Relaxed structures: I41/amd Sn(110) on P4/mbm Mo3B2(110)

4 cells of Sn(110) on 2 of Mo3B2(110), with [1-1-3] along [001]; the film is strained by +2.4% and −0.8% in the plane and −0.5% along its normal. The learned potential PET-MAD placed the film on the substrate, for up to three pairs of terminations. DFT then relaxed up to 6 Å on each side of the interface, with the rest of the substrate held and the rest of the film rigid, and the same atoms of each slab alone.

The interface (B24Mo36Sn24), relaxed in r2SCAN+rVV10:
84
Lattice="-6.2842 0 0 -3.1421 -8.5 0 0 0 38.4" pbc="T T F"
B -6.287 -6.377 7.312
B -3.144 -6.377 7.312
Mo -7.855 -7.843 8.031
Mo -4.713 -7.843 8.031
Mo -7.857 -4.905 8.028
Mo -4.715 -4.905 8.028
B -6.288 -3.037 8.095
B -3.146 -3.037 8.095
B -6.288 -1.212 8.097
B -3.146 -1.212 8.097
B -6.286 -6.376 9.027
B -3.143 -6.376 9.027
Mo -4.715 -2.126 9.444
Mo -1.573 -2.126 9.444
Mo -6.286 -4.252 10.123
Mo -3.143 -4.252 10.123
Mo -3.144 0 10.125
Mo -0.002 0 10.125
Mo -7.856 -6.375 10.761
Mo -4.714 -6.375 10.761
B -6.284 -2.126 11.297
B -3.142 -2.126 11.297
B -6.284 -7.332 12.244
B -3.142 -7.332 12.244
B -6.284 -5.418 12.244
B -3.142 -5.418 12.244
Mo -4.713 -3.593 12.244
Mo -1.571 -3.593 12.244
Mo -4.713 -0.657 12.244
Mo -1.571 -0.657 12.244
B -6.284 -2.125 13.201
B -3.142 -2.125 13.201
Mo -7.855 -6.375 13.712
Mo -4.713 -6.375 13.712
Mo -6.283 -4.243 14.354
Mo -3.148 -4.243 14.359
Mo -6.284 -0.008 14.357
Mo -3.135 -0.01 14.36
Mo -4.715 -2.129 14.998
Mo -1.573 -2.127 15.001
B -6.282 -6.375 15.531
B -3.15 -6.382 15.53
Mo -7.85 -7.858 16.461
Mo -4.715 -7.862 16.505
Mo -7.863 -4.899 16.467
Mo -4.727 -4.893 16.499
B -6.287 -3.101 16.499
B -3.137 -3.096 16.492
B -6.301 -1.159 16.492
B -3.13 -1.16 16.504
B -6.283 -6.385 17.411
B -3.159 -6.379 17.396
Mo -4.718 -2.108 17.812
Mo -1.56 -2.155 17.856
Mo -6.303 -4.276 18.682
Mo -3.181 -4.215 18.663
Mo -6.249 -0.012 18.677
Mo -3.135 -0.044 18.704
Mo -7.875 -6.375 18.989
Mo -4.714 -6.39 19.061
Sn -4.877 -2.621 20.61
Sn -1.347 -0.966 20.857
Sn -2.843 -5.161 21.224
Sn -6.689 -7.316 21.264
Sn -6.96 -3.842 22.79
Sn -4.864 -6.066 23.138
Sn -3.255 -1.871 23.052
Sn -8.841 -8.21 23.171
Sn -6.239 -1.972 25.029
Sn -5.454 -8.316 25.097
Sn -7.811 -6.092 25.078
Sn -3.837 -4.039 25.116
Sn -3.494 -7.209 27.137
Sn -5.85 -5.084 27.137
Sn -1.922 -2.959 27.137
Sn -4.279 -0.834 27.137
Sn -6.639 -7.205 29.235
Sn -2.712 -5.08 29.235
Sn -5.068 -2.955 29.235
Sn -1.141 -0.83 29.235
Sn -8.597 -8.282 31.2
Sn -4.67 -6.157 31.2
Sn -7.026 -4.032 31.2
Sn -3.099 -1.907 31.2

The strained slab of I41/amd Sn(110) alone (Sn24), relaxed in r2SCAN+rVV10:
24
Lattice="-6.2842 0 0 -3.1421 -8.5 0 0 0 24" pbc="T T F"
Sn -6.461 -7.694 6.879
Sn -2.537 -5.57 6.873
Sn -4.89 -3.445 6.88
Sn -0.965 -1.32 6.875
Sn -8.831 -8.141 8.778
Sn -4.902 -6.016 8.782
Sn -7.262 -3.892 8.779
Sn -3.331 -1.764 8.782
Sn -5.37 -8.373 10.912
Sn -7.726 -6.248 10.909
Sn -3.798 -4.123 10.911
Sn -6.155 -1.998 10.909
Sn -3.585 -7.038 13.019
Sn -5.941 -4.913 13.019
Sn -2.014 -2.788 13.019
Sn -4.37 -0.663 13.019
Sn -6.731 -7.033 15.117
Sn -2.803 -4.908 15.117
Sn -5.16 -2.783 15.117
Sn -1.232 -0.658 15.117
Sn -8.688 -8.111 17.083
Sn -4.761 -5.986 17.083
Sn -7.117 -3.861 17.083
Sn -3.19 -1.736 17.083

The interface (B24Mo36Sn24), relaxed in r2SCAN+rVV10:
84
Lattice="-6.2842 0 0 -3.1421 -8.5 0 0 0 38.4" pbc="T T F"
Mo -7.857 -7.959 7.638
Mo -4.715 -7.959 7.638
Mo -7.855 -4.791 7.637
Mo -4.713 -4.791 7.637
B -6.286 -3.065 7.577
B -3.144 -3.065 7.577
B -6.286 -1.183 7.575
B -3.144 -1.183 7.575
B -6.287 -6.377 8.33
B -3.145 -6.377 8.33
Mo -4.714 -2.124 8.932
Mo -1.572 -2.124 8.932
Mo -6.286 -8.469 9.585
Mo -3.144 -8.469 9.585
Mo -6.286 -4.279 9.583
Mo -3.144 -4.279 9.583
Mo -7.856 -6.373 10.266
Mo -4.713 -6.373 10.266
B -6.284 -2.125 10.77
B -3.142 -2.125 10.77
B -6.284 -7.326 11.719
B -3.142 -7.326 11.719
B -6.284 -5.423 11.719
B -3.142 -5.423 11.719
Mo -4.713 -3.589 11.746
Mo -1.571 -3.589 11.746
Mo -4.713 -0.658 11.745
Mo -1.571 -0.658 11.745
B -6.284 -2.125 12.677
B -3.142 -2.125 12.677
Mo -7.855 -6.375 13.188
Mo -4.713 -6.375 13.188
Mo -6.281 -8.492 13.826
Mo -3.143 -8.492 13.832
Mo -6.285 -4.256 13.831
Mo -3.147 -4.257 13.826
Mo -4.714 -2.128 14.495
Mo -1.572 -2.119 14.493
B -6.28 -6.37 15.025
B -3.149 -6.377 15.025
B -6.283 -3.103 15.937
B -3.148 -3.115 15.935
B -6.288 -1.144 15.937
B -3.141 -1.132 15.936
Mo -7.85 -7.859 15.972
Mo -4.708 -7.876 16.003
Mo -7.864 -4.887 15.97
Mo -4.722 -4.871 16.002
B -6.263 -6.378 16.904
B -3.169 -6.368 16.904
Mo -1.589 -2.154 17.325
Mo -4.7 -2.093 17.327
Mo -6.285 -4.235 18.142
Mo -0.005 -0.009 18.142
Mo -3.16 -4.214 18.199
Mo -3.13 -0.03 18.202
Mo -7.859 -6.37 18.491
Mo -4.716 -6.373 18.602
B -6.291 -2.12 18.931
B -3.14 -2.122 18.998
Sn -4.871 -3.267 20.451
Sn -1.418 -0.961 20.46
Sn -6.75 -7.392 20.811
Sn -2.717 -5.374 20.807
Sn -4.765 -6.331 22.731
Sn -8.755 -8.477 22.767
Sn -7.062 -4.197 22.761
Sn -3.184 -2.083 22.785
Sn -7.861 -6.357 24.728
Sn -6.282 -2.11 24.72
Sn -5.511 -8.462 24.77
Sn -3.919 -4.244 24.765
Sn -3.541 -7.411 26.818
Sn -5.898 -5.286 26.818
Sn -1.97 -3.161 26.818
Sn -4.327 -1.036 26.818
Sn -6.687 -7.406 28.916
Sn -2.759 -5.281 28.916
Sn -5.116 -3.156 28.916
Sn -1.188 -1.031 28.916
Sn -8.645 -8.484 30.881
Sn -4.717 -6.359 30.881
Sn -7.074 -4.234 30.881
Sn -3.146 -2.109 30.881

The interface (B24Mo36Sn24), relaxed in r2SCAN+rVV10:
84
Lattice="-6.2842 0 0 -3.1421 -8.5 0 0 0 38.4" pbc="T T F"
Mo -7.855 -6.378 7.343
Mo -4.712 -6.378 7.343
Mo -6.284 -8.482 7.738
Mo -3.142 -8.482 7.738
Mo -6.281 -4.266 7.741
Mo -3.139 -4.266 7.741
Mo -4.715 -2.125 8.488
Mo -1.572 -2.125 8.488
B -6.285 -6.374 8.943
B -3.142 -6.374 8.943
Mo -7.855 -7.881 9.854
Mo -4.713 -7.881 9.854
Mo -7.854 -4.867 9.854
Mo -4.712 -4.867 9.854
B -6.285 -3.069 9.851
B -3.143 -3.069 9.851
B -6.285 -1.181 9.85
B -3.143 -1.181 9.85
B -6.284 -6.376 10.809
B -3.142 -6.376 10.809
Mo -4.714 -2.125 11.345
Mo -1.572 -2.125 11.345
Mo -6.287 -4.244 11.983
Mo -3.145 -4.244 11.983
Mo -6.285 -0.008 11.983
Mo -3.143 -0.008 11.983
Mo -7.855 -6.375 12.629
Mo -4.713 -6.375 12.629
B -6.284 -2.125 13.14
B -3.142 -2.125 13.14
B -6.281 -7.321 14.114
B -3.139 -7.326 14.114
B -6.288 -5.429 14.116
B -3.148 -5.432 14.111
Mo -4.71 -3.621 14.097
Mo -1.568 -3.619 14.098
Mo -4.719 -0.633 14.1
Mo -1.578 -0.632 14.099
B -6.286 -2.126 15.035
B -3.144 -2.126 15.037
Mo -7.857 -6.378 15.563
Mo -4.713 -6.379 15.569
Mo -3.15 -4.252 16.234
Mo -6.284 -4.239 16.248
Mo -3.139 -0.004 16.244
Mo -6.287 -0.013 16.254
Mo -4.727 -2.13 16.827
Mo -1.563 -2.126 16.828
B -6.285 -6.367 17.372
B -3.145 -6.397 17.384
B -3.148 -3.029 18.22
B -3.143 -1.229 18.221
Mo -7.878 -4.893 18.339
B -6.284 -3.014 18.312
B -6.292 -1.239 18.31
Mo -7.836 -7.867 18.359
Mo -4.698 -7.869 18.398
Mo -4.735 -4.889 18.371
B -6.289 -6.374 19.138
B -3.142 -6.372 19.148
Sn -3.083 -3.715 20.523
Sn -3.214 -0.638 20.532
Sn -3.074 -8.102 20.843
Sn -6.306 -4.489 20.756
Sn -7.776 -6.227 22.847
Sn -6.179 -2.08 22.874
Sn -5.562 -8.275 23.225
Sn -3.899 -4.146 23.321
Sn -2.353 -2.281 24.899
Sn -4.939 -0.174 24.926
Sn -4.007 -6.584 25.033
Sn -6.532 -4.493 24.997
Sn -6.153 -7.5 27.059
Sn -2.225 -5.375 27.059
Sn -4.582 -3.25 27.059
Sn -0.654 -1.125 27.059
Sn -3.014 -7.496 29.157
Sn -5.371 -5.371 29.157
Sn -1.443 -3.246 29.157
Sn -3.8 -1.121 29.157
Sn -7.329 -6.448 31.123
Sn -3.401 -4.323 31.123
Sn -5.758 -2.198 31.123
Sn -1.83 -0.073 31.123
